Relaxed structures from a DFT study of F on O's site next to Si on Hf's site in HfO2 (Pca21)

They can include metastable forms and reference structures, such as a clean host or a free molecule. Learned potentials proposed many of the starting structures, and made any amorphous part.

A periodic cell (FHf47O95Si, charge +1), relaxed in HSE06:
144
Lattice="-5.245 -10.0681 5.0615 -5.245 5.0341 -10.1229 5.245 -5.0341 -10.1229" pbc="T T T"
Hf -0.169 -1.168 -17.702
O -1.407 -4.853 -16.458
O -1.389 0.191 -16.435
O -3.321 -2.904 -15.873
O -0.709 -2.18 -15.908
Hf -2.44 -6.217 -15.198
Hf 0.157 -3.87 -15.184
Hf -2.445 -1.186 -15.185
O -3.837 -5.236 -13.929
O -1.212 -4.867 -13.935
O -3.837 -0.196 -13.925
O -1.208 0.174 -13.901
O -4.539 -7.908 -13.369
O -1.901 -7.222 -13.394
O 0.707 -2.857 -13.381
O -4.565 -2.846 -13.413
O -1.907 -2.179 -13.365
Hf -0.155 -6.238 -12.665
Hf -2.795 -3.858 -12.664
Hf 2.448 -3.869 -12.65
Hf -2.822 1.168 -12.651
Hf -2.808 -8.881 -12.643
Hf -5.403 -6.256 -12.609
Hf -0.171 -1.186 -12.643
O -4.029 -10.262 -11.364
O -1.432 -9.876 -11.355
O -4.033 -5.212 -11.401
O 1.218 -5.218 -11.395
O -1.401 -4.848 -11.435
O 3.829 -4.83 -11.372
O -4.063 -0.193 -11.391
O -1.437 0.169 -11.37
O -0.699 -7.208 -10.862
O -3.33 -2.859 -10.877
O 1.909 -2.825 -10.864
O -6.005 -2.236 -10.927
O -3.337 -7.888 -10.846
O -5.949 -7.234 -10.813
O -0.7 -2.151 -10.829
O -3.328 2.159 -10.835
Hf -2.483 -11.249 -10.08
Hf -5.067 -8.907 -10.087
Hf 0.199 -8.86 -10.101
Hf -2.45 -6.19 -10.143
Hf 2.797 -6.214 -10.121
Hf -5.062 -3.853 -10.093
Hf 0.176 -3.85 -10.146
Hf -2.477 -1.216 -10.086
Hf -5.082 1.18 -10.109
O -3.821 -5.234 -8.881
O 1.398 -5.209 -8.869
O -1.219 -4.843 -8.938
O -3.83 -0.169 -8.86
O -6.458 0.179 -8.857
O -3.82 -10.239 -8.825
O -1.221 -9.857 -8.828
O -6.455 -4.845 -8.832
O 4.028 -4.844 -8.848
O -1.198 0.192 -8.832
O -4.509 -2.814 -8.379
O -1.92 -12.231 -8.293
O -4.51 -7.898 -8.259
O 0.724 -7.873 -8.315
O -7.154 -7.23 -8.298
O -1.887 -7.191 -8.318
O 3.337 -7.204 -8.309
O 0.719 -2.859 -8.33
O -7.157 -2.187 -8.339
O -1.921 -2.176 -8.286
O -4.53 2.182 -8.308
Hf -0.177 -11.244 -7.586
Hf -2.753 -8.852 -7.589
Hf 2.45 -8.882 -7.589
Hf -5.404 -6.189 -7.578
Hf -0.174 -6.11 -7.643
Hf -8.038 -3.864 -7.578
Hf 2.457 -3.874 -7.574
Hf -5.407 -1.174 -7.608
Hf -0.19 -1.224 -7.559
Hf -2.806 1.169 -7.568
Hf -2.778 -3.919 -7.511
O -4.185 -5.049 -6.437
O -1.235 -4.734 -6.435
O 1.221 -10.279 -6.331
O -4.028 -10.176 -6.317
O -1.412 -9.828 -6.273
O 1.267 -5.291 -6.328
O -9.3 -5.226 -6.317
O -6.725 -4.876 -6.299
O -4.035 -0.187 -6.33
O -1.405 0.204 -6.315
F -0.609 -7.271 -5.872
O -0.711 -12.215 -5.763
O -5.944 -7.222 -5.768
O -8.588 -2.862 -5.781
O 1.903 -2.889 -5.79
O -3.323 -2.841 -5.756
O -5.966 -2.191 -5.826
O -3.333 2.171 -5.768
O -0.687 -2.133 -5.729
O -3.308 -7.723 -5.64
Hf 0.16 -13.931 -5.063
Hf -5.173 -8.965 -5.099
Hf 0.121 -3.92 -5.074
Hf -5.096 -3.845 -5.092
Hf -2.453 -11.242 -5.031
Hf 0.216 -8.973 -5.023
Hf -7.715 -6.223 -5.048
Hf -2.448 -1.17 -5.05
Si -3.243 -6.87 -4.273
O -3.801 -5.377 -3.904
O -3.842 -10.209 -3.773
O -9.081 -5.224 -3.783
O -6.462 -4.843 -3.773
O -3.849 -0.2 -3.795
O -1.223 0.207 -3.778
O -1.194 -9.899 -3.736
O -1.166 -4.765 -3.697
O -4.416 -7.735 -3.392
O -1.98 -7.256 -3.323
O -4.517 -2.944 -3.254
O -1.924 -12.239 -3.234
O -7.129 -7.233 -3.237
O 0.734 -2.831 -3.248
O -1.933 -2.135 -3.215
Hf -2.734 -3.869 -2.561
Hf -0.171 -6.165 -2.547
Hf -0.169 -1.181 -2.524
Hf -2.738 -9.047 -2.404
Hf -5.525 -6.14 -2.439
O -4.032 -10.266 -1.254
O -4.036 -5.21 -1.308
O -1.412 -9.958 -1.205
O -1.428 -4.872 -1.233
O -3.368 -7.896 -0.765
O -5.972 -7.207 -0.71
O -3.309 -2.866 -0.727
O -0.705 -2.172 -0.717
Hf -5.088 -8.903 0.027
Hf -2.46 -6.224 0.006
Hf -2.469 -11.319 0.068
O -3.839 -10.241 1.271
O -3.841 -5.218 1.255
O -4.541 -7.879 1.805

A periodic cell (FHf47O95Si, charge -1), relaxed in HSE06:
144
Lattice="-5.245 -10.0681 5.0615 -5.245 5.0341 -10.1229 5.245 -5.0341 -10.1229" pbc="T T T"
Hf -0.168 -1.187 -17.701
O -1.317 -4.788 -16.444
O -1.41 0.192 -16.449
O -3.196 -2.763 -16.022
O -0.623 -2.113 -15.846
Hf -2.451 -6.188 -15.215
Hf 0.183 -3.852 -15.183
Hf -2.456 -1.189 -15.188
O -3.874 -5.208 -13.906
O -1.226 -4.843 -13.915
O -3.874 -0.226 -13.918
O -1.221 0.205 -13.898
O -1.954 -2.171 -13.352
O -4.548 -7.931 -13.336
O -1.93 -7.195 -13.342
O 0.695 -2.87 -13.345
O -4.593 -2.961 -13.222
Hf -2.79 -8.898 -12.654
Hf 2.461 -3.86 -12.661
Hf -5.415 -6.27 -12.583
Hf -0.18 -6.209 -12.647
Hf -2.767 -3.872 -12.611
Hf -0.186 -1.171 -12.646
Hf -2.808 1.157 -12.649
O -4.012 -10.254 -11.385
O -1.399 -9.88 -11.399
O -4.023 -5.236 -11.362
O 1.212 -5.218 -11.392
O 3.838 -4.859 -11.39
O -1.403 -4.85 -11.376
O -4.051 -0.194 -11.38
O -1.447 0.183 -11.376
O 1.924 -2.855 -10.859
O -3.329 -7.903 -10.829
O -5.955 -7.218 -10.792
O -0.707 -7.193 -10.832
O -3.311 -2.879 -10.795
O -5.962 -2.172 -10.838
O -0.714 -2.177 -10.843
O -3.328 2.161 -10.836
Hf -2.434 -11.247 -10.109
Hf -5.068 -8.922 -10.107
Hf 0.172 -8.903 -10.132
Hf -2.456 -6.224 -10.104
Hf 2.81 -6.229 -10.113
Hf -5.081 -3.856 -10.111
Hf 0.183 -3.85 -10.139
Hf -2.454 -1.175 -10.108
Hf -5.081 1.177 -10.105
O -1.218 -9.86 -8.877
O 1.417 -5.211 -8.868
O 4.03 -4.852 -8.851
O -1.204 -4.829 -8.872
O -3.826 -0.183 -8.854
O -6.453 0.166 -8.868
O -1.194 0.185 -8.853
O -3.843 -10.279 -8.848
O -3.834 -5.219 -8.843
O -6.456 -4.849 -8.84
O -1.89 -12.286 -8.365
O 0.714 -7.854 -8.358
O 3.379 -7.235 -8.358
O -4.546 -7.9 -8.315
O -7.182 -7.203 -8.28
O -1.908 -7.195 -8.285
O -4.545 -2.852 -8.306
O 0.717 -2.846 -8.33
O -7.159 -2.176 -8.31
O -1.91 -2.156 -8.292
O -4.526 2.16 -8.299
Hf -0.142 -6.17 -7.662
Hf -2.792 -8.916 -7.583
Hf -5.419 -6.217 -7.593
Hf 2.454 -3.863 -7.578
Hf -8.043 -3.841 -7.562
Hf -2.8 -3.84 -7.592
Hf -5.412 -1.15 -7.591
Hf -0.151 -1.164 -7.58
Hf -2.778 1.175 -7.583
Hf -0.162 -11.198 -7.52
Hf 2.406 -8.893 -7.525
O 1.454 -10.499 -6.461
O -1.597 -10.094 -6.441
O -4.119 -10.228 -6.31
O -9.277 -5.252 -6.324
O -4.047 -5.214 -6.324
O 1.181 -5.189 -6.343
O -6.647 -4.854 -6.325
O -1.434 -4.8 -6.334
O -3.996 -0.2 -6.329
O -1.39 0.199 -6.324
O -3.286 -7.885 -5.776
O -5.939 -7.203 -5.778
F -0.741 -7.012 -5.85
O -3.339 -2.86 -5.775
O 1.912 -2.857 -5.771
O -5.959 -2.158 -5.795
O -0.701 -2.161 -5.782
O -3.305 2.162 -5.781
O -0.676 -12.265 -5.735
O -8.521 -2.953 -5.69
Hf -7.702 -6.211 -5.066
Hf -2.517 -6.155 -5.059
Hf 0.153 -3.857 -5.065
Hf -5.099 -3.842 -5.068
Hf -2.449 -1.167 -5.068
Hf 0.181 -13.949 -5.046
Hf -2.454 -11.263 -5.045
Hf -5.074 -8.882 -5.046
Si 0.163 -9.019 -4.51
O -3.809 -10.238 -3.781
O -9.082 -5.253 -3.785
O -3.857 -5.207 -3.809
O -6.468 -4.842 -3.802
O -1.237 -4.846 -3.807
O -3.835 -0.186 -3.801
O -1.21 0.171 -3.799
O -1.181 -9.912 -3.708
O -7.15 -7.214 -3.264
O -1.91 -7.205 -3.286
O -4.554 -2.859 -3.258
O 0.699 -2.874 -3.255
O -1.919 -2.174 -3.262
O -1.908 -12.257 -3.213
O -4.519 -7.882 -3.247
Hf -2.78 -8.882 -2.504
Hf -5.422 -6.204 -2.533
Hf -0.198 -6.202 -2.513
Hf -2.802 -3.846 -2.532
Hf -0.17 -1.179 -2.533
O -4.027 -5.22 -1.297
O -1.416 -4.85 -1.276
O -4.03 -10.243 -1.247
O -1.412 -9.886 -1.221
O -3.33 -2.853 -0.753
O -3.327 -7.889 -0.705
O -5.939 -7.201 -0.741
O -0.702 -2.186 -0.742
Hf -2.465 -11.239 0.032
Hf -5.075 -8.869 0.032
Hf -2.465 -6.191 0.024
O -3.87 -5.188 1.211
O -3.836 -10.248 1.281
O -4.541 -7.895 1.846

A periodic cell (FHf47O95Si, charge +1), relaxed in DD-r2SCAN (21.2% exact exchange):
144
Lattice="-5.2256 -10.0338 5.043 -5.2256 5.0169 -10.086 5.2256 -5.0169 -10.086" pbc="T T T"
Hf -0.167 -1.159 -17.64
O -1.394 -4.827 -16.4
O -1.376 0.2 -16.378
O -3.305 -2.895 -15.806
O -0.699 -2.162 -15.84
Hf -2.431 -6.19 -15.144
Hf 0.158 -3.855 -15.13
Hf -2.436 -1.176 -15.131
O -3.83 -5.221 -13.88
O -1.215 -4.841 -13.886
O -3.828 -0.196 -13.876
O -1.21 0.183 -13.853
O -4.551 -2.84 -13.356
O -4.528 -7.885 -13.31
O -1.899 -7.187 -13.335
O 0.699 -2.851 -13.322
O -1.904 -2.16 -13.307
Hf -2.795 -8.85 -12.598
Hf -5.381 -6.228 -12.567
Hf -0.152 -6.211 -12.62
Hf 2.441 -3.854 -12.606
Hf -2.782 -3.843 -12.621
Hf -0.168 -1.176 -12.598
Hf -2.809 1.165 -12.607
O -4.01 -5.196 -11.362
O 1.222 -5.203 -11.356
O -1.387 -4.821 -11.393
O -4.039 -0.196 -11.352
O -4.006 -10.229 -11.325
O -1.416 -9.832 -11.316
O 3.823 -4.805 -11.334
O -1.424 0.177 -11.332
O -5.978 -2.218 -10.88
O -3.317 -7.865 -10.796
O -5.919 -7.198 -10.764
O -0.689 -7.172 -10.812
O -3.312 -2.853 -10.829
O 1.909 -2.819 -10.815
O -0.69 -2.132 -10.779
O -3.307 2.147 -10.786
Hf -5.048 -8.874 -10.053
Hf 0.197 -8.829 -10.066
Hf -2.441 -6.163 -10.107
Hf 2.787 -6.187 -10.086
Hf -5.043 -3.839 -10.059
Hf 0.174 -3.836 -10.109
Hf -2.468 -1.206 -10.052
Hf -5.063 1.177 -10.075
Hf -2.472 -11.204 -10.045
O -3.815 -5.219 -8.85
O -1.223 -4.817 -8.902
O -3.813 -10.207 -8.794
O -1.222 -9.816 -8.799
O 1.386 -5.193 -8.839
O -6.438 -4.819 -8.802
O 4.008 -4.818 -8.818
O -3.821 -0.17 -8.83
O -6.44 0.187 -8.826
O -1.198 0.201 -8.803
O -1.917 -12.179 -8.253
O 0.713 -7.851 -8.271
O -7.134 -7.194 -8.257
O -1.885 -7.157 -8.281
O 3.319 -7.168 -8.269
O 0.712 -2.851 -8.29
O -4.497 -2.808 -8.339
O -7.135 -2.169 -8.3
O -4.517 2.172 -8.268
O -4.501 -7.875 -8.22
O -1.919 -2.158 -8.246
Hf -0.174 -11.199 -7.56
Hf -2.743 -8.818 -7.561
Hf 2.442 -8.85 -7.563
Hf -5.383 -6.163 -7.552
Hf -0.175 -6.087 -7.613
Hf -8.006 -3.848 -7.552
Hf -5.385 -1.165 -7.581
Hf -2.767 -3.904 -7.486
Hf 2.449 -3.859 -7.548
Hf -0.187 -1.213 -7.534
Hf -2.794 1.167 -7.543
O -4.161 -5.036 -6.412
O -1.23 -4.714 -6.409
O 1.224 -10.244 -6.31
O -4.004 -10.144 -6.294
O -1.399 -9.785 -6.254
O 1.267 -5.273 -6.308
O -9.257 -5.21 -6.295
O -6.692 -4.85 -6.278
O -4.012 -0.189 -6.308
O -1.391 0.212 -6.295
F -0.604 -7.232 -5.837
O -8.55 -2.854 -5.75
O 1.904 -2.882 -5.758
O -5.936 -2.173 -5.795
O -0.702 -12.162 -5.732
O -5.914 -7.187 -5.738
O -3.304 -2.834 -5.725
O -0.677 -2.117 -5.7
O -3.313 2.16 -5.737
O -3.286 -7.696 -5.619
Hf -5.151 -8.931 -5.082
Hf 0.121 -3.903 -5.055
Hf -5.074 -3.832 -5.074
Hf 0.16 -13.882 -5.046
Hf -2.444 -11.198 -5.015
Hf 0.214 -8.937 -5.007
Hf -7.686 -6.196 -5.032
Hf -2.438 -1.16 -5.034
Si -3.225 -6.839 -4.26
O -3.79 -5.356 -3.892
O -3.834 -10.174 -3.76
O -9.051 -5.208 -3.772
O -6.441 -4.82 -3.76
O -3.841 -0.201 -3.784
O -1.224 0.215 -3.768
O -1.196 -9.856 -3.727
O -1.168 -4.745 -3.69
O -4.392 -7.706 -3.38
O -1.97 -7.221 -3.308
O -1.922 -12.186 -3.212
O -7.104 -7.2 -3.217
O -4.507 -2.936 -3.231
O 0.724 -2.826 -3.224
O -1.931 -2.118 -3.194
Hf -2.723 -3.852 -2.554
Hf -0.17 -6.14 -2.542
Hf -0.167 -1.17 -2.516
Hf -2.726 -9.011 -2.399
Hf -5.5 -6.116 -2.433
O -4.008 -10.234 -1.25
O -4.011 -5.195 -1.305
O -1.398 -9.913 -1.204
O -1.413 -4.845 -1.231
O -3.35 -7.87 -0.756
O -5.942 -7.172 -0.7
O -3.291 -2.86 -0.713
O -0.695 -2.153 -0.704
Hf -5.069 -8.871 0.026
Hf -2.45 -6.195 0.003
Hf -2.458 -11.273 0.065
O -3.833 -5.202 1.249
O -3.83 -10.208 1.265
O -4.529 -7.855 1.808

A periodic cell (FHf47O95Si, charge -1), relaxed in DD-r2SCAN (21.2% exact exchange):
144
Lattice="-5.2256 -10.0338 5.043 -5.2256 5.0169 -10.086 5.2256 -5.0169 -10.086" pbc="T T T"
Hf -0.169 -1.18 -17.636
O -1.307 -4.766 -16.385
O -1.398 0.199 -16.39
O -3.173 -2.763 -15.949
O -0.616 -2.095 -15.775
Hf -2.444 -6.166 -15.157
Hf 0.18 -3.837 -15.128
Hf -2.45 -1.181 -15.133
O -3.873 -5.191 -13.86
O -1.231 -4.819 -13.865
O -3.869 -0.229 -13.868
O -1.226 0.212 -13.848
O -4.54 -7.91 -13.275
O -1.932 -7.16 -13.278
O 0.684 -2.867 -13.283
O -1.956 -2.153 -13.289
O -4.588 -2.96 -13.164
Hf -2.781 -8.869 -12.608
Hf -0.179 -6.184 -12.601
Hf -2.757 -3.859 -12.567
Hf 2.452 -3.847 -12.616
Hf -0.186 -1.164 -12.599
Hf -2.799 1.153 -12.603
Hf -5.397 -6.247 -12.537
O -1.388 -9.838 -11.359
O 1.214 -5.205 -11.351
O -3.991 -10.223 -11.344
O -4.002 -5.222 -11.324
O -1.392 -4.825 -11.336
O 3.83 -4.835 -11.349
O -4.03 -0.197 -11.339
O -1.436 0.191 -11.334
O -3.312 -7.882 -10.777
O -0.699 -7.159 -10.779
O 1.921 -2.851 -10.809
O -5.936 -2.155 -10.788
O -0.708 -2.161 -10.791
O -3.312 2.149 -10.784
O -5.928 -7.184 -10.74
O -3.295 -2.874 -10.746
Hf -2.427 -11.204 -10.073
Hf -5.052 -8.892 -10.07
Hf 0.169 -8.872 -10.096
Hf -2.449 -6.199 -10.068
Hf 2.797 -6.203 -10.077
Hf -5.065 -3.843 -10.076
Hf 0.18 -3.837 -10.102
Hf -2.448 -1.167 -10.072
Hf -5.065 1.172 -10.068
O -3.838 -10.248 -8.816
O -1.224 -9.817 -8.846
O -3.83 -5.206 -8.814
O 1.403 -5.196 -8.838
O -6.442 -4.825 -8.81
O -1.209 -4.806 -8.841
O 4.006 -4.827 -8.82
O -3.822 -0.186 -8.823
O -6.441 0.174 -8.835
O -1.199 0.192 -8.822
O -1.888 -12.238 -8.326
O -4.538 -7.879 -8.272
O 0.704 -7.832 -8.316
O 3.358 -7.2 -8.316
O -4.536 -2.848 -8.265
O 0.706 -2.841 -8.289
O -7.139 -2.161 -8.271
O -1.912 -2.139 -8.251
O -4.518 2.147 -8.256
O -7.164 -7.169 -8.238
O -1.91 -7.16 -8.241
Hf -2.783 -8.885 -7.555
Hf -5.401 -6.192 -7.567
Hf -0.144 -6.146 -7.632
Hf 2.444 -3.851 -7.551
Hf -2.791 -3.827 -7.567
Hf -0.153 -1.157 -7.552
Hf -5.395 -1.142 -7.563
Hf -2.77 1.17 -7.556
Hf -0.163 -11.156 -7.493
Hf 2.395 -8.863 -7.497
Hf -8.014 -3.828 -7.535
O 1.455 -10.471 -6.441
O -1.594 -10.06 -6.42
O -4.102 -10.197 -6.285
O -9.237 -5.237 -6.303
O -4.026 -5.199 -6.304
O 1.184 -5.176 -6.32
O -6.616 -4.831 -6.304
O -1.422 -4.774 -6.314
O -3.976 -0.203 -6.307
O -1.38 0.206 -6.301
F -0.73 -6.966 -5.814
O -5.932 -2.142 -5.762
O -0.669 -12.215 -5.701
O -3.268 -7.864 -5.743
O -5.912 -7.169 -5.746
O -8.484 -2.949 -5.656
O -3.322 -2.856 -5.742
O 1.909 -2.853 -5.737
O -0.693 -2.144 -5.748
O -3.289 2.15 -5.749
Hf -5.082 -3.83 -5.051
Hf -2.442 -1.16 -5.05
Hf 0.178 -13.901 -5.029
Hf -2.45 -11.221 -5.026
Hf -5.058 -8.852 -5.028
Hf -7.675 -6.186 -5.048
Hf -2.508 -6.131 -5.043
Hf 0.15 -3.845 -5.047
Si 0.152 -8.99 -4.485
O -3.804 -10.206 -3.766
O -9.058 -5.24 -3.772
O -3.851 -5.194 -3.797
O -6.453 -4.818 -3.79
O -1.241 -4.822 -3.794
O -3.83 -0.19 -3.788
O -1.215 0.177 -3.786
O -1.184 -9.873 -3.698
O -1.91 -7.173 -3.264
O -1.91 -12.206 -3.187
O -4.511 -7.861 -3.224
O -7.132 -7.181 -3.241
O -4.546 -2.855 -3.235
O 0.688 -2.87 -3.232
O -1.92 -2.158 -3.238
Hf -2.773 -8.851 -2.494
Hf -5.403 -6.179 -2.525
Hf -0.197 -6.178 -2.505
Hf -2.792 -3.834 -2.524
Hf -0.17 -1.171 -2.524
O -4.006 -5.207 -1.293
O -1.404 -4.826 -1.272
O -4.01 -10.212 -1.243
O -1.402 -9.846 -1.22
O -3.311 -7.867 -0.691
O -5.913 -7.167 -0.728
O -3.313 -2.85 -0.74
O -0.695 -2.169 -0.728
Hf -2.459 -11.197 0.031
Hf -5.06 -8.839 0.032
Hf -2.459 -6.166 0.024
O -3.867 -5.176 1.206
O -3.831 -10.217 1.275
O -4.532 -7.874 1.852

A periodic cell (FHf47O95Si, charge +1), relaxed in r2SCAN:
144
Lattice="-5.2462 -10.0603 5.0588 -5.2462 5.0301 -10.1176 5.2462 -5.0301 -10.1176" pbc="T T T"
Hf -0.168 -1.162 -17.698
O -1.404 -4.837 -16.45
O -1.386 0.202 -16.427
O -3.316 -2.901 -15.857
O -0.701 -2.168 -15.889
Hf -2.44 -6.206 -15.195
Hf 0.159 -3.865 -15.181
Hf -2.444 -1.18 -15.181
O -3.841 -5.236 -13.922
O -1.215 -4.852 -13.928
O -3.839 -0.198 -13.919
O -1.211 0.185 -13.894
O -4.547 -7.905 -13.351
O -1.908 -7.206 -13.376
O 0.7 -2.858 -13.363
O -4.569 -2.846 -13.398
O -1.913 -2.167 -13.349
Hf -0.153 -6.227 -12.662
Hf -2.794 -3.853 -12.663
Hf -2.807 -8.872 -12.64
Hf -5.403 -6.245 -12.608
Hf 2.45 -3.864 -12.648
Hf -0.169 -1.18 -12.64
Hf -2.821 1.168 -12.649
O -4.026 -10.258 -11.359
O -4.03 -5.211 -11.395
O 1.222 -5.218 -11.39
O -1.397 -4.832 -11.428
O 3.833 -4.815 -11.367
O -4.059 -0.197 -11.386
O -1.435 0.178 -11.366
O -1.427 -9.856 -11.349
O -3.322 -2.86 -10.863
O -5.996 -2.222 -10.909
O -3.328 -7.885 -10.83
O -5.94 -7.218 -10.797
O -0.69 -7.191 -10.845
O 1.918 -2.826 -10.848
O -0.691 -2.138 -10.812
O -3.32 2.155 -10.82
Hf -2.482 -11.234 -10.079
Hf -5.066 -8.899 -10.087
Hf 0.199 -8.852 -10.1
Hf -2.45 -6.179 -10.142
Hf 2.799 -6.204 -10.12
Hf -5.062 -3.848 -10.091
Hf 0.176 -3.846 -10.144
Hf -2.477 -1.21 -10.085
Hf -5.082 1.181 -10.109
O -3.823 -5.235 -8.875
O 1.396 -5.209 -8.866
O -1.223 -4.827 -8.93
O -3.831 -0.171 -8.857
O -6.461 0.191 -8.854
O -3.823 -10.235 -8.82
O -1.223 -9.84 -8.825
O -6.457 -4.829 -8.826
O 4.028 -4.829 -8.844
O -1.198 0.204 -8.827
O -4.516 -2.814 -8.365
O -1.927 -12.212 -8.278
O 0.715 -7.87 -8.298
O -7.164 -7.213 -8.283
O -1.894 -7.175 -8.305
O 3.33 -7.187 -8.294
O 0.712 -2.86 -8.315
O -7.166 -2.174 -8.325
O -1.929 -2.165 -8.271
O -4.537 2.178 -8.293
O -4.519 -7.895 -8.248
Hf -0.176 -11.229 -7.586
Hf 2.45 -8.872 -7.59
Hf -2.753 -8.841 -7.587
Hf -5.403 -6.18 -7.578
Hf -0.176 -6.103 -7.64
Hf -8.037 -3.858 -7.578
Hf 2.458 -3.87 -7.575
Hf -5.407 -1.167 -7.609
Hf -0.189 -1.218 -7.56
Hf -2.805 1.17 -7.569
Hf -2.777 -3.916 -7.51
O -4.182 -5.048 -6.431
O -1.24 -4.727 -6.426
O 1.224 -10.273 -6.328
O -4.024 -10.173 -6.313
O -1.408 -9.809 -6.271
O 1.268 -5.289 -6.326
O -9.298 -5.225 -6.313
O -6.723 -4.861 -6.295
O -4.032 -0.192 -6.327
O -1.401 0.214 -6.312
F -0.607 -7.249 -5.853
O -0.703 -12.195 -5.75
O -5.937 -7.207 -5.757
O -8.582 -2.861 -5.767
O 1.913 -2.89 -5.777
O -5.958 -2.178 -5.815
O -3.325 2.166 -5.754
O -3.314 -2.843 -5.741
O -0.678 -2.124 -5.717
O -3.298 -7.717 -5.639
Hf 0.161 -13.918 -5.064
Hf -5.172 -8.956 -5.101
Hf -7.716 -6.213 -5.05
Hf 0.122 -3.916 -5.075
Hf -5.096 -3.839 -5.091
Hf -2.447 -1.164 -5.052
Hf -2.453 -11.228 -5.033
Hf 0.215 -8.961 -5.025
Si -3.239 -6.86 -4.271
O -3.802 -5.365 -3.904
O -3.845 -10.205 -3.771
O -9.083 -5.223 -3.782
O -6.464 -4.829 -3.77
O -3.851 -0.203 -3.795
O -1.224 0.217 -3.777
O -1.196 -9.881 -3.736
O -1.17 -4.758 -3.703
O -4.416 -7.727 -3.388
O -1.978 -7.242 -3.311
O -1.932 -12.219 -3.222
O -7.136 -7.218 -3.226
O -4.526 -2.941 -3.241
O 0.725 -2.833 -3.234
O -1.939 -2.125 -3.203
Hf -0.17 -6.157 -2.551
Hf -2.735 -3.863 -2.566
Hf -0.168 -1.174 -2.526
Hf -2.738 -9.04 -2.406
Hf -5.525 -6.13 -2.442
O -4.03 -10.262 -1.253
O -4.031 -5.21 -1.308
O -1.408 -9.939 -1.204
O -1.423 -4.856 -1.235
O -3.359 -7.892 -0.756
O -5.964 -7.192 -0.701
O -3.302 -2.867 -0.716
O -0.696 -2.159 -0.705
Hf -5.088 -8.894 0.023
Hf -2.46 -6.211 0
Hf -2.467 -11.306 0.064
O -3.84 -10.236 1.27
O -3.844 -5.218 1.254
O -4.549 -7.875 1.814
